Relaxed structures from a DFT study of N on O's site next to interstitial H in ZrO2 (P21/c)

They can include metastable forms and reference structures, such as a clean host or a free molecule. Learned potentials proposed many of the starting structures, and made any amorphous part.

A periodic cell (HNO95Zr48, charge +2), relaxed in HSE06:
145
Lattice="-4.2653 -10.3944 -5.2491 4.2653 -10.3944 5.2491 -11.1837 5.1972 5.2491" pbc="T T T"
Zr -3.355 -10.158 -3.703
O -4.934 -9.067 -2.748
O -4.471 -11.743 -2.481
O -4.497 -6.542 -2.51
O -7.752 -9.506 -1.863
O -2.597 -14.703 -1.835
O -2.611 -9.499 -1.835
O -2.669 -4.379 -1.811
Zr -6.047 -10.602 -1.535
Zr -6.081 -5.447 -1.529
Zr -3.796 -13.221 -1.07
Zr -8.967 -8.029 -1.101
Zr -3.821 -8.013 -1.096
O -2.093 -17.298 -0.787
O -7.246 -12.082 -0.806
O -2.104 -12.096 -0.781
O -12.453 -6.864 -0.77
O -7.274 -6.896 -0.772
O -2.097 -6.927 -0.787
O -0.178 -19.467 -0.099
O -5.381 -14.338 -0.115
O -0.214 -14.307 -0.116
O -10.545 -9.125 -0.118
O -5.386 -9.134 -0.129
O -0.237 -9.118 -0.101
O -5.409 -3.96 -0.115
O -10.531 -3.929 -0.115
O -0.279 -3.902 -0.128
O -4.924 -11.661 0.123
O -10.095 -6.469 0.125
O -4.923 -6.464 0.116
O 0.056 -1.246 0.102
O -3.012 -3.383 0.661
O -3.054 -13.899 0.795
O -8.188 -8.716 0.761
O -3.063 -8.677 0.801
O -13.318 -3.5 0.793
O -8.194 -3.515 0.782
Zr -1.346 -17.956 1.108
Zr -6.488 -12.766 1.096
Zr -1.37 -12.766 1.09
Zr -11.651 -7.577 1.107
Zr -6.492 -7.575 1.099
Zr -1.362 -7.564 1.099
Zr -11.615 -2.382 1.116
Zr -6.505 -2.385 1.105
Zr -1.287 -2.449 1.216
Zr -4.271 -15.378 1.536
Zr 0.915 -15.388 1.526
Zr -9.398 -10.161 1.527
Zr -4.262 -10.175 1.518
Zr 0.809 -10.147 1.545
Zr -9.402 -4.986 1.531
Zr -4.232 -4.951 1.497
Zr 0.922 -5.004 1.532
Zr -4.244 0.207 1.513
O -2.505 -0.894 1.744
O -2.567 -16.5 1.843
O -2.567 -11.281 1.831
O -2.529 -6.045 1.806
O -7.708 -11.304 1.853
O -12.868 -6.109 1.85
O -7.727 -6.148 1.89
O -7.701 -0.908 1.854
O -5.834 -14.253 2.509
O -0.703 -14.265 2.498
O -10.975 -9.064 2.508
O -0.667 -9.057 2.508
O -5.822 -9.045 2.507
O -10.966 -3.877 2.52
O -5.808 -3.861 2.495
O -0.652 -3.872 2.53
O -5.826 1.325 2.507
O -10.507 -11.728 2.741
O -5.368 -11.721 2.746
O -0.284 -11.727 2.737
O -5.345 -6.502 2.724
O -5.362 -1.33 2.734
O -5.377 -16.929 2.754
O -10.527 -6.535 2.758
O -0.224 -6.531 2.757
O -10.507 -1.35 2.757
O -3.451 -4.247 3.347
O -8.646 -14.679 3.398
O -3.501 -14.695 3.41
O -3.499 -9.491 3.412
O 1.669 -9.535 3.436
O -8.611 -9.434 3.395
O -8.614 -4.266 3.386
O -8.644 0.909 3.42
N 2.266 -12.21 3.477
Zr -6.94 -15.809 3.732
Zr -12.072 -10.607 3.729
Zr -6.925 -10.602 3.71
Zr -1.823 -10.611 3.735
Zr -12.087 -5.415 3.727
Zr -6.925 -5.399 3.717
Zr -1.785 -5.42 3.734
Zr -12.1 -0.252 3.732
Zr -6.93 -0.218 3.73
Zr 0.308 -13.251 4.07
Zr -4.701 -13.218 4.149
Zr -4.675 -7.997 4.13
Zr -4.681 -2.806 4.135
Zr -9.847 2.38 4.142
Zr -9.786 -13.161 4.161
Zr -9.844 -8.005 4.173
Zr 0.463 -8.005 4.174
Zr -9.837 -2.837 4.158
O -8.124 -12.061 4.484
O -2.991 -12.099 4.471
O -2.985 -6.889 4.453
O -8.153 -1.697 4.487
O -8.203 -6.767 4.618
O -6.27 -9.105 5.133
O -1.113 -9.141 5.134
O -6.246 -3.929 5.121
O -0.641 -11.685 5.344
O -5.787 -6.466 5.338
O -10.949 -11.642 5.369
O -5.796 -11.644 5.373
O -0.657 -6.478 5.378
O -10.967 -6.44 5.391
O -10.955 -1.262 5.379
O -5.806 -1.259 5.361
O -9.036 -8.738 6.026
O -3.939 -8.696 6.031
O 1.223 -8.693 6.035
O -9.036 -3.615 6.045
O -3.91 -3.506 6.005
O -9.119 1.711 6.03
Zr -7.298 -7.644 6.288
Zr -7.366 -2.374 6.331
Zr -2.224 -7.592 6.357
Zr -5.119 -10.189 6.785
Zr -5.098 -4.979 6.752
O -8.572 -11.31 7.099
O -3.429 -6.105 7.088
O -8.583 -0.922 7.092
O -8.807 -6.417 7.409
O -6.704 -3.865 7.738
O -6.713 -9.07 7.765
O -6.273 -6.505 7.942
H -8.36 -7.861 8.662
Zr -7.696 -5.237 8.984

A periodic cell (HNO95Zr48), relaxed in HSE06:
145
Lattice="-4.2653 -10.3944 -5.2491 4.2653 -10.3944 5.2491 -11.1837 5.1972 5.2491" pbc="T T T"
Zr -3.36 -10.177 -3.723
O -4.937 -9.063 -2.747
O -4.48 -11.731 -2.499
O -4.484 -6.54 -2.507
O -2.608 -14.697 -1.831
O -7.764 -9.511 -1.838
O -2.61 -9.509 -1.826
O -2.643 -4.35 -1.809
Zr -6.046 -10.612 -1.535
Zr -6.061 -5.432 -1.526
Zr -3.811 -13.214 -1.099
Zr -8.963 -8.019 -1.099
Zr -3.811 -8.02 -1.098
O -2.095 -17.298 -0.796
O -7.242 -12.106 -0.813
O -2.097 -12.102 -0.792
O -12.388 -6.905 -0.795
O -7.251 -6.917 -0.795
O -2.093 -6.924 -0.795
O -0.223 -19.506 -0.121
O -5.381 -14.329 -0.121
O -0.229 -14.326 -0.115
O -10.532 -9.13 -0.12
O -5.385 -9.138 -0.125
O -0.226 -9.136 -0.115
O -5.428 -3.96 -0.099
O -10.53 -3.933 -0.12
O -0.225 -3.945 -0.117
O -4.922 -11.659 0.119
O -10.066 -6.461 0.122
O -4.92 -6.473 0.118
O -3.055 -13.886 0.794
O -8.205 -8.688 0.795
O -3.056 -8.69 0.797
O -13.345 -3.487 0.794
O -8.216 -3.478 0.805
O -3.092 -3.486 0.821
Zr -1.34 -17.969 1.098
Zr -6.49 -12.772 1.094
Zr -1.345 -12.773 1.095
Zr -11.637 -7.575 1.102
Zr -6.494 -7.579 1.099
Zr -1.341 -7.585 1.103
Zr -11.635 -2.38 1.1
Zr -6.502 -2.381 1.106
Zr -1.354 -2.39 1.105
Zr -4.254 -15.373 1.526
Zr 0.902 -15.373 1.533
Zr -9.401 -10.176 1.529
Zr -4.255 -10.178 1.523
Zr 0.911 -10.18 1.527
Zr -9.401 -4.98 1.529
Zr -4.258 -4.987 1.534
Zr 0.9 -4.98 1.527
Zr -4.255 0.222 1.52
O -2.546 -16.486 1.83
O -7.687 -11.283 1.828
O -2.55 -11.288 1.828
O -12.83 -6.086 1.834
O -7.684 -6.079 1.823
O -2.539 -6.092 1.829
O -7.694 -0.883 1.828
O -2.53 -0.875 1.784
O -5.824 -14.254 2.502
O -0.69 -14.266 2.509
O -10.969 -9.055 2.508
O -5.824 -9.061 2.504
O -0.67 -9.063 2.509
O -10.971 -3.86 2.508
O -5.827 -3.86 2.515
O -0.671 -3.875 2.507
O -5.826 1.336 2.504
O -5.363 -16.928 2.746
O -10.508 -11.718 2.746
O -5.363 -11.73 2.745
O -0.231 -11.736 2.733
O -10.507 -6.531 2.748
O -5.366 -6.537 2.744
O -0.21 -6.537 2.745
O -10.512 -1.332 2.747
O -5.365 -1.333 2.738
O -8.64 -14.697 3.418
O -3.505 -14.708 3.423
O -8.646 -9.509 3.426
O -3.498 -9.506 3.418
O 1.658 -9.512 3.429
O -8.648 -4.313 3.428
O -3.503 -4.322 3.431
O -8.649 0.896 3.419
Zr -6.931 -15.808 3.723
Zr -12.081 -10.609 3.725
Zr -6.929 -10.61 3.723
Zr -1.789 -10.612 3.715
Zr -12.081 -5.416 3.726
Zr -6.932 -5.413 3.723
Zr -1.783 -5.419 3.722
Zr -12.088 -0.236 3.729
Zr -6.936 -0.215 3.72
H 2.703 -12.954 3.782
Zr -4.692 -8.015 4.15
Zr -4.693 -2.818 4.147
Zr -9.83 -13.198 4.151
Zr -4.694 -13.211 4.151
Zr 0.378 -13.233 4.154
Zr -9.841 -8.014 4.154
Zr 0.458 -8.016 4.152
Zr -9.843 -2.818 4.155
Zr -9.838 2.39 4.16
N 2.24 -12.225 4.329
O -8.118 -6.921 4.436
O -8.13 -1.705 4.45
O -8.124 -12.099 4.456
O -2.978 -12.108 4.455
O -2.978 -6.914 4.452
O -6.264 -9.127 5.132
O -1.115 -9.137 5.13
O -6.265 -3.93 5.129
O -10.951 -11.653 5.371
O -5.802 -11.653 5.371
O -0.651 -11.669 5.361
O -10.949 -6.462 5.369
O -5.794 -6.454 5.361
O -0.656 -6.463 5.369
O -10.957 -1.27 5.371
O -5.802 -1.26 5.365
O -10.923 3.947 5.382
O -3.941 -8.683 6.046
O 1.209 -8.68 6.044
O -3.935 -3.481 6.039
O -9.084 1.71 6.045
O -9.091 -8.667 6.064
O -9.095 -3.466 6.052
Zr -7.367 -7.56 6.334
Zr -2.228 -7.576 6.347
Zr -7.374 -2.371 6.343
Zr -5.143 -10.167 6.781
Zr -5.128 -4.972 6.77
O -8.524 -6.025 7.019
O -8.57 -11.284 7.077
O -3.418 -6.081 7.074
O -8.568 -0.883 7.079
O -6.686 -3.838 7.746
O -6.725 -9.043 7.764
O -6.229 -6.52 7.99
Zr -7.78 -5.369 8.962

A periodic cell (HNO95Zr48, charge -2), relaxed in HSE06:
145
Lattice="-4.2653 -10.3944 -5.2491 4.2653 -10.3944 5.2491 -11.1837 5.1972 5.2491" pbc="T T T"
Zr -3.362 -10.185 -3.725
O -4.944 -9.058 -2.757
O -4.498 -11.726 -2.494
O -4.475 -6.529 -2.506
O -7.735 -9.483 -1.909
O -2.669 -14.736 -1.796
O -2.624 -9.485 -1.836
O -2.607 -4.299 -1.839
Zr -6.075 -10.596 -1.527
Zr -6.042 -5.415 -1.534
Zr -3.823 -13.213 -1.092
Zr -8.979 -7.97 -1.073
Zr -3.806 -8.006 -1.108
O -2.114 -17.326 -0.785
O -7.26 -12.089 -0.775
O -2.124 -12.095 -0.779
O -12.44 -6.888 -0.771
O -7.219 -6.899 -0.816
O -2.095 -6.892 -0.793
O -0.231 -19.531 -0.132
O -5.388 -14.329 -0.119
O -0.244 -14.324 -0.099
O -10.516 -9.129 -0.084
O -5.325 -9.133 -0.136
O -0.23 -9.115 -0.118
O -10.539 -3.888 -0.119
O -5.382 -3.937 -0.12
O -0.248 -3.931 -0.125
O -4.934 -11.658 0.138
N -10.044 -6.459 0.093
O -4.906 -6.46 0.121
O -7.991 -8.87 0.618
O -3.058 -13.875 0.8
O -3.033 -8.687 0.794
O -13.365 -3.483 0.811
O -8.192 -3.5 0.781
O -3.055 -3.499 0.785
Zr -1.344 -17.976 1.094
Zr -6.505 -12.757 1.12
Zr -1.329 -12.779 1.09
Zr -11.559 -7.563 1.11
Zr -6.486 -7.587 1.071
Zr -1.333 -7.568 1.097
Zr -11.637 -2.39 1.109
Zr -6.503 -2.38 1.102
Zr -1.346 -2.381 1.1
Zr -4.256 -15.37 1.518
Zr 0.909 -15.353 1.506
Zr -4.244 -10.172 1.524
Zr 0.902 -10.173 1.512
Zr -9.428 -5.013 1.489
Zr -4.258 -4.976 1.533
Zr 0.913 -4.969 1.528
Zr -4.252 0.228 1.533
Zr -9.376 -10.04 1.607
O -2.534 -16.477 1.816
O -2.538 -11.285 1.835
O -12.873 -6.099 1.846
O -7.664 -6.096 1.814
O -2.549 -6.087 1.832
O -7.689 -0.899 1.848
O -2.556 -0.915 1.83
O -7.688 -11.293 1.871
H -9.362 -8.107 2.094
O -5.816 -14.257 2.508
O -0.668 -14.253 2.509
O -5.821 -9.063 2.509
O -0.672 -9.065 2.499
O -5.822 -3.857 2.506
O -0.689 -3.86 2.499
O -10.979 -3.846 2.51
O -5.836 1.34 2.521
O -11.185 -9.144 2.567
O -5.341 -16.926 2.687
O -0.214 -11.731 2.747
O -0.233 -6.542 2.741
O -10.528 -11.752 2.759
O -5.343 -11.734 2.756
O -5.343 -6.529 2.75
O -10.592 -6.448 2.787
O -10.505 -1.328 2.752
O -5.363 -1.332 2.757
O -8.657 -14.719 3.433
O -3.483 -14.695 3.405
O -3.486 -9.492 3.414
O 1.653 -9.512 3.407
O -8.635 -4.311 3.429
O -3.494 -4.291 3.418
O -8.631 0.897 3.419
O -8.708 -9.671 3.563
Zr -12.088 -10.617 3.742
Zr -6.926 -10.646 3.747
Zr -1.783 -10.617 3.721
Zr -12.112 -5.406 3.738
Zr -6.937 -5.419 3.713
Zr -1.786 -5.413 3.719
Zr -12.076 -0.213 3.72
Zr -6.895 -15.844 3.765
Zr -6.915 -0.215 3.752
Zr -9.843 -8.021 4.043
Zr -9.834 -13.223 4.144
Zr -4.7 -8.015 4.15
Zr 0.456 -8.021 4.143
Zr -9.828 -2.828 4.147
Zr -4.69 -13.224 4.153
Zr 0.454 -13.214 4.151
Zr -4.703 -2.807 4.172
Zr -9.829 2.378 4.171
O -8.117 -6.934 4.413
O -8.1 -12.16 4.46
O -2.987 -12.091 4.462
O 2.157 -12.098 4.451
O -2.992 -6.893 4.461
O -8.133 -1.694 4.466
O -6.262 -9.132 5.129
O -1.12 -9.132 5.129
O -6.258 -3.934 5.131
O -0.655 -6.461 5.35
O -10.958 -11.66 5.378
O -5.793 -11.65 5.381
O -0.661 -11.666 5.37
O -10.969 -6.452 5.373
O -5.81 -6.465 5.371
O -10.953 -1.256 5.369
O -5.808 -1.244 5.386
O -10.973 3.93 5.373
O -9.093 -8.669 6.036
O -3.93 -8.699 6.033
O 1.216 -8.704 6.02
O -9.079 -3.497 6.037
O -9.09 1.686 6.036
O -3.933 -3.501 6.052
Zr -7.391 -7.588 6.334
Zr -2.223 -7.572 6.346
Zr -7.358 -2.358 6.36
Zr -5.128 -10.172 6.785
Zr -5.128 -4.991 6.794
O -8.566 -11.274 7.071
O -8.575 -6.088 7.064
O -3.435 -6.122 7.1
O -8.612 -0.934 7.104
O -6.702 -9.063 7.749
O -6.709 -3.876 7.747
O -6.261 -6.54 7.995
Zr -7.816 -5.42 8.964

A periodic cell (HNO95Zr48, charge +2), relaxed in DD-r2SCAN (20.6% exact exchange):
145
Lattice="-4.2734 -10.3983 -5.2344 4.2734 -10.3983 5.2344 -11.1317 5.1992 5.2344" pbc="T T T"
Zr -3.361 -10.169 -3.695
O -4.937 -9.068 -2.737
O -4.459 -11.748 -2.484
O -4.485 -6.547 -2.51
O -2.614 -14.734 -1.81
O -7.753 -9.534 -1.841
O -2.629 -9.529 -1.809
O -2.68 -4.396 -1.79
Zr -6.034 -10.601 -1.533
Zr -6.068 -5.444 -1.527
Zr -3.791 -13.221 -1.07
Zr -8.947 -8.029 -1.101
Zr -3.815 -8.011 -1.095
O -2.072 -17.332 -0.807
O -7.209 -12.112 -0.828
O -2.081 -12.128 -0.803
O -2.075 -6.955 -0.807
O -12.402 -6.892 -0.789
O -7.237 -6.925 -0.796
O -0.186 -19.48 -0.093
O -5.374 -14.346 -0.111
O -0.222 -14.316 -0.111
O -10.523 -9.132 -0.114
O -5.377 -9.141 -0.125
O -0.243 -9.125 -0.095
O -5.4 -3.963 -0.111
O -10.51 -3.935 -0.11
O -0.286 -3.906 -0.126
O -4.902 -11.664 0.113
O -10.057 -6.471 0.117
O -4.901 -6.464 0.107
O 0.071 -1.251 0.094
O -3.012 -3.372 0.672
O -3.063 -13.878 0.812
O -8.177 -8.699 0.774
O -3.07 -8.654 0.82
O -13.295 -3.479 0.81
O -8.184 -3.495 0.795
Zr -1.336 -17.969 1.103
Zr -6.463 -12.777 1.09
Zr -1.361 -12.777 1.086
Zr -11.612 -7.587 1.103
Zr -6.467 -7.585 1.092
Zr -1.353 -7.573 1.096
Zr -11.577 -2.389 1.111
Zr -6.482 -2.392 1.101
Zr -1.278 -2.453 1.209
Zr -4.255 -15.39 1.529
Zr 0.917 -15.399 1.521
Zr -9.366 -10.17 1.52
Zr -4.245 -10.184 1.51
Zr 0.809 -10.159 1.542
Zr -9.371 -4.993 1.524
Zr -4.214 -4.96 1.49
Zr 0.923 -5.011 1.526
Zr -4.227 0.2 1.507
O -2.474 -0.874 1.715
O -2.532 -16.48 1.812
O -7.662 -11.287 1.826
O -2.533 -11.258 1.8
O -12.806 -6.088 1.823
O -2.494 -6.024 1.777
O -7.655 -0.886 1.826
O -7.682 -6.131 1.862
O -5.816 -14.257 2.506
O -0.698 -14.27 2.495
O -10.941 -9.067 2.505
O -0.662 -9.061 2.507
O -5.803 -9.046 2.502
O -10.934 -3.878 2.518
O -5.788 -3.86 2.491
O -0.647 -3.872 2.527
O -5.807 1.327 2.503
O -5.344 -16.938 2.738
O -10.458 -11.736 2.726
O -5.334 -11.728 2.729
O -0.269 -11.735 2.724
O -10.478 -6.54 2.744
O -5.311 -6.507 2.709
O -0.205 -6.538 2.741
O -10.458 -1.353 2.742
O -5.329 -1.333 2.719
O -8.626 -14.709 3.407
O -3.496 -14.726 3.419
O 1.661 -9.562 3.448
O -8.586 -9.456 3.4
O -3.496 -9.523 3.423
O -8.59 -4.286 3.388
O -3.445 -4.274 3.355
O -8.623 0.886 3.428
N 2.28 -12.228 3.459
Zr -6.903 -15.81 3.72
Zr -12.022 -10.608 3.718
Zr -6.889 -10.602 3.697
Zr -1.802 -10.611 3.724
Zr -12.037 -5.414 3.717
Zr -6.889 -5.396 3.703
Zr -1.763 -5.418 3.721
Zr -12.049 -0.249 3.72
Zr -6.895 -0.214 3.718
Zr 0.322 -13.253 4.06
Zr -9.746 -13.164 4.148
Zr -4.673 -13.219 4.135
Zr -4.646 -7.997 4.114
Zr -9.795 -2.835 4.144
Zr -4.653 -2.803 4.122
Zr -9.804 2.386 4.129
Zr -9.802 -8.005 4.16
Zr 0.476 -8.004 4.161
O -2.947 -12.131 4.433
O -2.94 -6.918 4.416
O -8.068 -12.089 4.45
O -8.097 -1.719 4.456
O -8.152 -6.783 4.59
O -6.238 -9.113 5.119
O -1.097 -9.148 5.124
O -6.214 -3.934 5.11
O -0.614 -11.687 5.324
O -10.89 -11.646 5.347
O -5.744 -6.467 5.317
O -5.761 -1.259 5.339
O -5.751 -11.649 5.35
O -0.627 -6.479 5.355
O -10.908 -6.443 5.37
O -10.894 -1.262 5.357
O -9.001 -8.725 6.024
O -3.921 -8.675 6.033
O 1.224 -8.671 6.039
O -8.996 -3.606 6.043
O -3.894 -3.483 6.007
O -9.088 1.734 6.033
Zr -7.253 -7.65 6.271
Zr -2.192 -7.601 6.337
Zr -7.318 -2.381 6.312
Zr -5.058 -4.986 6.731
Zr -5.081 -10.198 6.763
O -3.374 -6.083 7.045
O -8.505 -11.292 7.06
O -8.515 -0.902 7.051
O -8.746 -6.411 7.382
O -6.67 -9.073 7.746
O -6.663 -3.866 7.721
O -6.218 -6.509 7.914
H -8.297 -7.872 8.615
Zr -7.644 -5.241 8.963

A periodic cell (HNO95Zr48), relaxed in DD-r2SCAN (20.6% exact exchange):
145
Lattice="-4.2734 -10.3983 -5.2344 4.2734 -10.3983 5.2344 -11.1317 5.1992 5.2344" pbc="T T T"
Zr -3.367 -10.186 -3.712
O -4.941 -9.064 -2.733
O -4.47 -11.738 -2.5
O -4.474 -6.545 -2.507
O -2.626 -14.73 -1.804
O -7.766 -9.54 -1.811
O -2.628 -9.539 -1.798
O -2.661 -4.38 -1.781
Zr -6.034 -10.611 -1.531
Zr -6.048 -5.429 -1.521
Zr -3.805 -13.214 -1.097
Zr -8.943 -8.018 -1.097
Zr -3.806 -8.018 -1.095
O -2.074 -17.332 -0.816
O -7.206 -12.136 -0.832
O -2.076 -12.134 -0.812
O -2.071 -6.955 -0.815
O -12.338 -6.934 -0.815
O -7.215 -6.945 -0.815
O -0.23 -19.517 -0.113
O -5.374 -14.337 -0.114
O -0.235 -14.335 -0.108
O -10.509 -9.137 -0.113
O -5.377 -9.143 -0.117
O -0.234 -9.143 -0.108
O -5.418 -3.963 -0.093
O -0.232 -3.951 -0.109
O -10.507 -3.937 -0.113
O -4.901 -11.662 0.112
O -10.029 -6.461 0.115
O -4.898 -6.473 0.112
O -3.062 -13.866 0.814
O -8.196 -8.666 0.815
O -3.063 -8.668 0.817
O -13.322 -3.463 0.814
O -8.207 -3.454 0.825
O -3.098 -3.459 0.841
Zr -1.331 -17.981 1.095
Zr -6.466 -12.783 1.091
Zr -1.336 -12.784 1.091
Zr -11.598 -7.584 1.099
Zr -6.47 -7.587 1.097
Zr -1.331 -7.593 1.1
Zr -11.596 -2.387 1.097
Zr -6.478 -2.387 1.104
Zr -1.345 -2.396 1.1
Zr -4.238 -15.384 1.521
Zr 0.904 -15.384 1.529
Zr -9.369 -10.185 1.525
Zr -4.239 -10.187 1.519
Zr 0.914 -10.19 1.522
Zr -9.37 -4.987 1.525
Zr -4.241 -4.994 1.528
Zr 0.902 -4.987 1.522
Zr -4.238 0.216 1.515
O -2.514 -16.466 1.803
O -7.64 -11.262 1.801
O -2.517 -11.266 1.801
O -12.768 -6.063 1.807
O -7.638 -6.057 1.797
O -2.506 -6.068 1.801
O -7.647 -0.858 1.802
O -2.497 -0.85 1.757
O -5.805 -14.257 2.502
O -0.685 -14.269 2.508
O -10.935 -9.057 2.508
O -5.806 -9.062 2.504
O -0.665 -9.064 2.509
O -10.937 -3.86 2.508
O -5.808 -3.86 2.514
O -0.667 -3.873 2.506
O -5.806 1.338 2.504
O -5.33 -16.937 2.731
O -10.46 -11.726 2.732
O -5.329 -11.737 2.731
O -0.213 -11.742 2.719
O -10.459 -6.537 2.734
O -5.332 -6.542 2.73
O -0.191 -6.542 2.731
O -10.464 -1.336 2.734
O -5.332 -1.336 2.724
O -8.621 -14.729 3.43
O -3.5 -14.739 3.436
O -8.626 -9.539 3.439
O -3.494 -9.537 3.431
O 1.648 -9.544 3.442
O -8.628 -4.341 3.441
O -3.498 -4.349 3.443
O -8.629 0.87 3.431
Zr -6.895 -15.809 3.712
Zr -12.031 -10.609 3.715
Zr -6.894 -10.609 3.713
Zr -1.768 -10.611 3.705
Zr -12.031 -5.414 3.716
Zr -6.896 -5.41 3.713
Zr -1.763 -5.416 3.711
Zr -12.038 -0.233 3.719
Zr -6.9 -0.211 3.71
H 2.73 -12.978 3.754
Zr -9.787 -13.199 4.14
Zr -4.666 -13.211 4.139
Zr 0.394 -13.232 4.142
Zr -9.798 -8.012 4.143
Zr -4.664 -8.013 4.138
Zr 0.472 -8.014 4.14
Zr -9.8 -2.814 4.144
Zr -4.665 -2.814 4.135
Zr -9.794 2.396 4.148
N 2.267 -12.252 4.295
O -8.064 -12.131 4.422
O -2.935 -12.139 4.421
O -8.06 -6.95 4.402
O -2.934 -6.943 4.417
O -8.072 -1.733 4.415
O -6.234 -9.133 5.125
O -1.1 -9.143 5.123
O -6.234 -3.934 5.121
O -10.891 -11.655 5.349
O -5.758 -11.655 5.35
O -0.623 -11.67 5.339
O -10.89 -6.463 5.348
O -5.75 -6.455 5.34
O -0.626 -6.463 5.347
O -10.897 -1.269 5.35
O -5.757 -1.259 5.344
O -10.864 3.95 5.359
O 1.21 -8.657 6.049
O -3.919 -3.457 6.044
O -3.925 -8.661 6.051
O -9.06 -8.645 6.071
O -9.065 -3.442 6.059
O -9.052 1.736 6.05
Zr -7.32 -7.568 6.317
Zr -2.195 -7.585 6.329
Zr -7.327 -2.378 6.326
Zr -5.103 -10.177 6.762
Zr -5.088 -4.98 6.751
O -8.5 -11.262 7.036
O -3.362 -6.058 7.032
O -8.454 -6.001 6.977
O -8.497 -0.857 7.037
O -6.684 -9.046 7.749
O -6.644 -3.838 7.731
O -6.174 -6.527 7.961
Zr -7.724 -5.367 8.937

A periodic cell (HNO95Zr48, charge -2), relaxed in DD-r2SCAN (20.6% exact exchange):
145
Lattice="-4.2734 -10.3983 -5.2344 4.2734 -10.3983 5.2344 -11.1317 5.1992 5.2344" pbc="T T T"
Zr -3.373 -10.192 -3.714
O -4.949 -9.057 -2.743
O -4.489 -11.73 -2.492
O -4.463 -6.532 -2.506
O -7.733 -9.507 -1.897
O -2.681 -14.761 -1.773
O -2.643 -9.515 -1.81
O -2.624 -4.33 -1.812
Zr -6.063 -10.594 -1.522
Zr -6.028 -5.412 -1.53
Zr -3.816 -13.211 -1.089
Zr -8.955 -7.974 -1.075
Zr -3.799 -8.004 -1.105
O -2.09 -17.355 -0.808
O -7.227 -12.111 -0.788
O -2.102 -12.123 -0.798
O -12.394 -6.914 -0.794
O -7.185 -6.922 -0.833
O -2.072 -6.922 -0.812
O -0.238 -19.54 -0.125
O -5.38 -14.335 -0.111
O -0.25 -14.334 -0.093
O -10.488 -9.134 -0.075
O -5.313 -9.139 -0.13
O -0.235 -9.122 -0.111
O -10.513 -3.895 -0.111
O -5.373 -3.941 -0.113
O -0.256 -3.937 -0.117
O -4.911 -11.661 0.132
N -10.011 -6.465 0.092
O -4.885 -6.461 0.115
O -7.964 -8.878 0.611
O -3.062 -13.856 0.817
O -3.038 -8.666 0.814
O -13.342 -3.459 0.832
O -8.18 -3.48 0.801
O -3.06 -3.476 0.803
Zr -1.333 -17.986 1.089
Zr -6.479 -12.767 1.119
Zr -1.318 -12.789 1.086
Zr -11.536 -7.565 1.104
Zr -6.462 -7.596 1.067
Zr -1.323 -7.577 1.094
Zr -11.597 -2.398 1.108
Zr -6.477 -2.386 1.1
Zr -1.337 -2.387 1.096
Zr -4.237 -15.38 1.513
Zr 0.913 -15.365 1.501
Zr -4.227 -10.181 1.521
Zr 0.905 -10.182 1.508
Zr -9.395 -5.024 1.488
Zr -4.24 -4.983 1.528
Zr 0.913 -4.976 1.525
Zr -4.235 0.223 1.523
Zr -9.335 -10.048 1.611
O -2.502 -16.46 1.789
O -2.506 -11.265 1.809
O -12.819 -6.078 1.82
O -7.618 -6.078 1.791
O -2.515 -6.063 1.806
O -7.64 -0.875 1.823
O -2.523 -0.891 1.801
O -7.646 -11.281 1.858
H -9.26 -8.119 2.146
O -5.796 -14.262 2.508
O -0.662 -14.256 2.507
O -5.806 -9.066 2.509
O -0.666 -9.065 2.498
O -5.802 -3.856 2.507
O -0.683 -3.857 2.5
O -10.945 -3.849 2.511
O -5.817 1.342 2.518
O -11.136 -9.133 2.558
O -5.308 -16.935 2.673
O -10.48 -11.755 2.744
O -5.309 -11.741 2.743
O -0.194 -11.737 2.732
O -5.309 -6.535 2.737
O -0.213 -6.545 2.726
O -10.455 -1.333 2.739
O -5.328 -1.333 2.743
O -10.549 -6.457 2.77
O -8.634 -14.75 3.445
O -3.475 -14.722 3.414
O -3.48 -9.52 3.425
O 1.645 -9.54 3.418
O -8.614 -4.34 3.444
O -3.486 -4.313 3.428
O -8.609 0.872 3.432
O -8.695 -9.715 3.595
Zr -12.037 -10.614 3.729
Zr -6.892 -10.646 3.743
Zr -1.761 -10.617 3.71
Zr -12.059 -5.403 3.728
Zr -6.899 -5.417 3.706
Zr -1.764 -5.409 3.709
Zr -12.026 -0.21 3.71
Zr -6.876 -0.208 3.744
Zr -6.858 -15.845 3.753
Zr -9.794 -8.019 4.038
Zr -9.789 -13.221 4.133
Zr -4.662 -13.224 4.143
Zr 0.468 -13.215 4.137
Zr -4.672 -8.013 4.139
Zr 0.471 -8.017 4.129
Zr -9.783 -2.824 4.137
Zr -4.674 -2.801 4.161
Zr -9.791 2.382 4.157
O -8.036 -12.198 4.428
O -2.943 -12.119 4.43
O 2.187 -12.129 4.414
O -8.053 -6.961 4.386
O -2.948 -6.919 4.427
O -8.071 -1.72 4.432
O -6.23 -9.138 5.125
O -1.104 -9.138 5.118
O -6.226 -3.937 5.123
O -0.63 -11.669 5.347
O -0.624 -6.46 5.328
O -10.891 -1.255 5.347
O -10.897 -11.664 5.355
O -5.747 -11.654 5.362
O -10.907 -6.453 5.35
O -5.761 -6.464 5.351
O -5.759 -1.241 5.368
O -10.915 3.934 5.352
O -3.911 -8.678 6.038
O 1.219 -8.68 6.019
O -9.061 -8.645 6.049
O -9.046 -3.472 6.042
O -9.061 1.712 6.037
O -3.913 -3.479 6.055
Zr -7.341 -7.595 6.32
Zr -2.19 -7.58 6.327
Zr -7.308 -2.363 6.343
Zr -5.085 -10.182 6.768
Zr -5.087 -4.997 6.775
O -8.494 -11.254 7.028
O -8.502 -6.062 7.023
O -3.378 -6.098 7.057
O -8.542 -0.907 7.062
O -6.658 -9.065 7.736
O -6.665 -3.873 7.733
O -6.205 -6.545 7.967
Zr -7.758 -5.416 8.94
